Relaxed structures: amorphous Co82Hf18

A learned potential made each cell by melting and quenching, and DFT then relaxed it at 0 K.

A cell of the glass, with its volume free (Co82Hf18), relaxed in r2SCAN:
100
Lattice="10.7945 0 0 0 10.7945 0 0 0 10.7945" pbc="T T T"
Co 8.735 0.316 0.152
Co 8.468 7.458 0.15
Co 0.623 0.416 0.383
Co 6.481 9.625 0.508
Co 1.944 5.3 0.571
Hf 3.947 0.527 0.944
Hf 7.878 3.171 0.949
Co 1.554 2.608 1.01
Co 10.507 4.267 1.146
Co 6.36 7.27 1.348
Co 1.918 9.357 1.349
Co 3.859 3.901 1.401
Co 8.626 5.574 1.613
Co 8.422 9.246 1.716
Co 6.135 4.92 1.791
Co 4.29 8.331 1.771
Co 7.164 0.78 1.926
Co 5.552 2.456 1.872
Hf 10.65 7.326 1.863
Co 10.458 9.999 2.212
Hf 10.034 1.724 2.297
Co 4.155 6.018 2.349
Co 2.245 7.174 2.365
Co 1.604 0.6 2.586
Co 3.23 2.213 2.928
Hf 1.724 4.631 2.972
Co 7.973 7.403 3.055
Co 3.509 10.146 3.122
Hf 6.07 9.575 3.151
Co 9.667 3.952 3.39
Co 1.414 9.185 3.739
Co 8.424 0.134 3.762
Co 7.514 5.132 3.793
Co 5.8 6.908 3.8
Co 5.13 1.218 3.884
Hf 4.815 4.145 4.034
Co 3.636 8.024 4.047
Co 1.076 2.392 4.057
Hf 7.43 2.574 4.143
Co 9.711 6.098 4.074
Co 0.033 0.313 4.415
Co 1.042 6.999 4.528
Hf 9.619 8.726 4.494
Co 3.141 5.922 4.858
Hf 2.837 0.546 5.214
Co 9.747 2.34 5.259
Co 7.198 8.969 5.329
Co 2.825 3.272 5.424
Co 4.767 9.369 5.531
Co 6.632 0.43 5.605
Hf 0.539 4.469 5.669
Co 7.744 6.75 5.659
Co 5.252 2.395 6.036
Co 5.049 6.972 5.999
Co 2.354 8.465 5.968
Co 9.03 0.298 6.066
Co 8.8 4.523 6.067
Co 6.512 4.642 6.062
Co 0.454 9.793 6.246
Co 10.242 6.911 6.322
Co 0.798 1.668 6.598
Co 7.773 2.381 6.823
Co 2.04 6.319 6.879
Co 4.904 0.105 7.141
Co 8.918 8.952 7.107
Hf 4.169 4.679 7.258
Co 3.302 1.943 7.397
Co 6.471 8.551 7.463
Co 2.185 10.46 7.6
Co 1.749 3.662 7.751
Co 7.48 0.138 7.872
Co 9.989 3.029 7.902
Co 10.732 5.327 8.055
Co 6.04 6.213 8.051
Hf 3.864 8.224 8.064
Co 7.168 4.138 8.311
Hf 8.492 6.656 8.313
Co 5.692 2.064 8.356
Hf 0.605 8.054 8.352
Hf 10.21 0.2 8.58
Co 2.18 5.774 9.05
Co 3.764 0.435 9.196
Co 1.475 1.573 9.181
Co 8.068 2.124 9.225
Co 5.741 10.131 9.192
Co 8.199 9.241 9.435
Hf 3.329 3.135 9.843
Co 0.732 3.931 9.808
Co 9.142 4.493 9.812
Co 6.263 7.827 9.765
Co 1.926 9.914 9.826
Co 5.746 3.607 10.309
Co 10.664 6.249 10.316
Co 10.123 2.252 10.384
Co 7.058 5.541 10.399
Co 6.327 1.209 10.498
Hf 4.419 6.094 10.505
Co 4.033 8.972 10.465
Co 2.013 7.579 10.635
Co 10.418 9.064 10.637

A cell of the glass, with its volume free (Co82Hf18), relaxed in r2SCAN:
100
Lattice="10.8045 0 0 0 10.8045 0 0 0 10.8045" pbc="T T T"
Co 7.413 5.882 0.011
Hf 1.752 5.08 0.136
Co 8.209 3.211 0.164
Co 9.718 5.274 0.164
Co 1.761 2.485 0.41
Co 7.723 0.828 0.457
Hf 10.421 0.902 0.46
Co 0.159 7.339 0.501
Hf 6.881 8.895 0.612
Co 5.298 0.23 1.045
Co 5.911 4.395 0.985
Co 9.539 9.299 0.987
Co 1.211 9.33 1.207
Co 2.789 0.32 1.305
Co 10.553 3.401 1.363
Co 8.81 7.088 1.683
Co 3.951 5.435 1.818
Co 6.173 6.674 1.87
Hf 3.819 8.609 1.921
Hf 3.923 2.747 1.975
Co 6.631 2.291 2.229
Co 2.095 6.719 2.208
Co 9.032 1.93 2.369
Hf 8.24 4.586 2.419
Co 10.71 5.572 2.373
Co 7.728 0.01 2.638
Co 1.672 4.083 2.605
Co 1.304 1.694 2.723
Co 10.633 10.623 2.894
Co 6.148 8.764 3.046
Co 8.563 8.863 3.229
Co 5.787 4.731 3.258
Hf 0.151 8.031 3.32
Co 2.242 10.245 3.457
Hf 5.178 0.227 3.557
Co 4.573 6.743 3.85
Co 3.52 4.625 4.166
Co 5.398 2.832 4.326
Co 1.462 5.776 4.313
Hf 7.211 6.869 4.346
Co 7.553 1.709 4.405
Hf 10.194 3.159 4.37
Co 2.549 8.011 4.455
Co 3.433 1.668 4.573
Co 9.764 5.82 4.742
Co 1.818 3.156 4.755
Co 4.697 8.771 4.938
Co 1.17 0.879 4.998
Co 7.631 3.998 4.986
Co 7.045 9.696 5.094
Hf 9.429 0.034 5.193
Co 9.37 8.124 5.391
Co 0.883 9.445 5.41
Co 5.572 5.072 5.614
Co 3.211 10.409 5.759
Co 3.402 6.247 5.991
Co 3.87 3.605 6.314
Co 1.051 7.301 6.25
Hf 5.654 1.414 6.392
Co 5.568 7.251 6.537
Co 7.812 5.931 6.553
Co 8.558 2.15 6.656
Hf 1.198 4.632 6.693
Co 0.257 2.094 6.784
Co 9.45 4.228 6.826
Co 2.56 1.821 6.878
Co 5.496 9.716 6.935
Co 7.746 8.309 7.077
Co 9.874 6.638 7.155
Co 6.847 3.811 7.257
Co 7.79 10.694 7.256
Co 9.981 9.194 7.432
Co 1.264 10.322 7.53
Hf 3.353 8.386 7.753
Co 4.644 5.105 7.948
Co 3.602 0.227 8.108
Co 9.867 0.691 8.229
Co 4.783 2.641 8.438
Co 2.624 5.917 8.524
Co 6.643 6.292 8.474
Co 0.908 7.898 8.615
Co 2.31 3.378 8.766
Co 6.208 8.515 8.827
Co 7.822 2.025 8.926
Co 8.512 4.903 8.855
Co 0.169 5.677 8.915
Co 1.337 1.216 9.105
Hf 5.93 0.248 9.216
Hf 10.383 3.185 9.229
Co 6.337 4.152 9.49
Hf 8.98 7.573 9.473
Co 8.451 10.187 9.558
Co 0.002 9.694 9.705
Co 2.276 9.985 9.924
Co 3.616 1.43 10.165
Co 4.404 9.275 10.229
Co 4.022 3.934 10.329
Hf 4.725 6.56 10.316
Co 2.402 7.706 10.472
Co 5.843 2.293 10.77

A cell of the glass, with its volume free (Co82Hf18), relaxed in r2SCAN:
100
Lattice="10.8002 0 0 0 10.8002 0 0 0 10.8002" pbc="T T T"
Hf 0.128 0.1 0.076
Hf 4.159 2.385 0.185
Co 6.945 9.721 0.242
Hf 10.262 4.203 0.322
Co 6.09 5.611 0.423
Hf 2.438 8.721 0.569
Co 4.549 10.576 0.663
Co 1.664 6.262 1.062
Co 6.573 1.217 1.209
Co 5.278 8.175 1.245
Co 10.678 8.612 1.331
Co 3.948 4.869 1.367
Hf 8.03 7.567 1.425
Co 1.629 3.552 1.485
Co 2.329 1.093 1.693
Co 10.652 1.907 1.782
Co 8.009 4.844 1.808
Co 8.434 2.54 2.005
Co 5.884 3.453 2.125
Co 10.35 6.237 2.066
Hf 8.692 10.54 2.118
Co 3.584 6.933 2.42
Co 6.183 9.946 2.482
Co 4.724 1.159 2.586
Co 3.578 9.849 2.693
Co 6.09 6.165 2.779
Co 3.339 3.026 2.872
Co 1.463 7.767 3.054
Co 1.852 5.081 3.203
Hf 0.806 10.469 3.277
Co 9.816 8.196 3.403
Hf 10.124 4.044 3.522
Co 7.106 1.371 3.669
Co 4.529 4.868 3.801
Co 8.386 6.171 3.791
Co 4.891 8.228 3.784
Co 1.134 2.308 3.9
Co 7.258 8.315 3.882
Co 9.456 1.382 4.07
Co 2.996 0.988 4.374
Co 5.003 2.561 4.417
Hf 7.214 3.982 4.449
Co 0.1 6.37 4.474
Co 2.756 9.174 4.723
Co 8.941 9.901 4.672
Hf 5.39 10.618 4.866
Co 2.893 3.61 5.139
Hf 2.926 6.471 5.125
Co 5.614 6.635 5.178
Co 0.495 8.69 5.342
Co 9.045 7.479 5.554
Co 0.864 4.414 5.787
Co 0.009 0.162 6.048
Co 9.445 5.118 6.142
Co 1.621 1.981 6.25
Co 6.452 2.007 6.164
Co 7.881 0.226 6.328
Co 6.945 8.647 6.306
Co 4.523 8.729 6.286
Co 4.062 1.686 6.418
Co 7.289 6.001 6.358
Hf 9.662 2.478 6.451
Co 2.552 10.544 6.545
Hf 4.895 4.341 6.592
Co 0.38 6.823 6.776
Co 2.33 8.046 6.889
Co 9.361 9.213 6.956
Co 7.434 3.793 7.152
Co 2.422 5.39 7.435
Co 5.538 10.667 7.478
Co 2.968 3.019 8.049
Hf 4.77 6.996 8.043
Co 7.669 1.64 8.237
Co 0.636 3.509 8.158
Hf 8.619 7.179 8.214
Co 9.553 0.221 8.296
Co 1.044 1.065 8.314
Co 5.422 2.497 8.381
Hf 0.619 9.123 8.446
Co 3.675 0.821 8.536
Co 7.434 9.756 8.526
Co 9.058 4.249 8.648
Co 3.259 9.276 8.602
Co 6.751 5.363 8.726
Co 0.05 5.695 8.688
Co 2.024 7.133 9.141
Co 9.896 2.217 9.44
Co 4.741 4.56 9.446
Co 6.018 0.708 9.744
Co 5.149 9.258 9.656
Hf 2.287 4.743 9.936
Co 6.64 7.534 9.963
Co 9.12 9.068 10.129
Co 2.525 0.149 10.258
Co 1.41 2.312 10.298
Co 8.352 0.71 10.392
Hf 7.234 3.268 10.396
Co 8.493 5.845 10.4
Co 10.641 7.114 10.434
Co 4.037 6.767 10.585

A cell of the glass, with its volume free (Co82Hf18), relaxed in r2SCAN:
100
Lattice="10.7983 0 0 0 10.7983 0 0 0 10.7983" pbc="T T T"
Hf 10.073 5.376 0.118
Co 1.986 5.962 0.17
Co 0.689 9.607 0.241
Co 2.559 8.27 0.272
Co 7.292 6.304 0.414
Co 4.598 6.656 0.361
Co 5.704 4.443 0.702
Co 3.088 10.782 0.682
Co 1.35 3.559 0.824
Co 6.497 8.488 0.924
Co 5.563 0.046 1.112
Hf 7.729 2.235 1.083
Co 0.441 7.513 1.385
Co 8.009 10.453 1.373
Co 4.866 2.265 1.515
Hf 10.75 0.944 1.596
Co 3.502 4.39 1.708
Co 8.115 4.728 1.899
Co 4.366 8.836 2.041
Co 10.204 3.534 2.066
Co 2.432 1.849 2.25
Co 3.006 6.922 2.176
Co 1.155 5.486 2.404
Co 9.818 9.219 2.422
Hf 5.823 6.401 2.608
Co 8.621 7.133 2.71
Hf 1.912 9.509 2.696
Co 4.148 0.471 2.938
Co 6.202 3.725 2.952
Co 6.48 1.298 3.159
Co 8.812 0.462 3.439
Hf 6.553 9.424 3.409
Co 1.741 3.601 3.634
Co 0.002 2.127 3.846
Co 8.544 2.875 3.795
Co 10.082 5.021 3.807
Co 0.169 7.476 3.754
Co 4.245 2.837 3.914
Co 3.428 5.354 3.893
Co 7.781 5.3 4.099
Co 0.15 10.407 4.189
Co 2.514 7.601 4.38
Co 3.975 9.66 4.513
Co 4.815 7.508 4.67
Co 5.195 0.809 5.037
Co 1.264 5.649 4.979
Hf 2.296 1.309 5.067
Co 6.689 2.677 5.189
Co 7.097 7.247 5.181
Hf 9.052 8.973 5.234
Co 7.524 0.423 5.393
Hf 5.53 4.958 5.458
Co 9.841 1.037 5.595
Co 9.549 6.432 5.606
Co 1.9 9.671 5.553
Co 2.89 3.918 5.767
Co 8.508 4.28 5.952
Co 5.948 9.433 5.967
Hf 0.198 3.631 6.115
Co 3.329 6.22 6.195
Co 4.698 2.532 6.555
Co 3.645 8.515 6.573
Hf 1.044 7.586 6.74
Co 0.074 10.13 6.7
Co 3.934 0.104 6.833
Co 8.369 2.162 6.802
Co 5.505 7.104 7.115
Co 7.624 6.003 7.165
Co 6.231 0.96 7.437
Co 6.758 3.725 7.55
Co 7.33 8.582 7.621
Co 8.595 10.553 7.63
Co 9.506 8.026 7.714
Co 4.321 4.612 7.758
Co 1.88 5.174 7.781
Co 10.331 5.699 7.77
Hf 2.669 2.464 8.116
Hf 10.528 1.479 8.235
Co 5.057 9.337 8.182
Co 9.203 3.889 8.403
Hf 2.25 9.902 8.639
Hf 3.491 7.009 8.85
Co 10.566 9.645 8.934
Co 8.005 1.96 9.095
Co 5.897 5.472 9.226
Co 8.447 6.419 9.176
Co 0.839 3.84 9.291
Co 4.218 0.545 9.37
Hf 5.528 2.694 9.524
Co 0.627 7.392 9.537
Co 6.315 7.702 9.487
Hf 6.877 10.479 9.705
Co 3.511 4.517 9.997
Co 7.72 4.194 10.099
Co 1.302 1.076 10.187
Co 9.329 0.312 10.36
Co 4.569 9.133 10.424
Co 9.939 2.734 10.518
Hf 9.026 8.372 10.745
Co 3.151 2.336 10.774
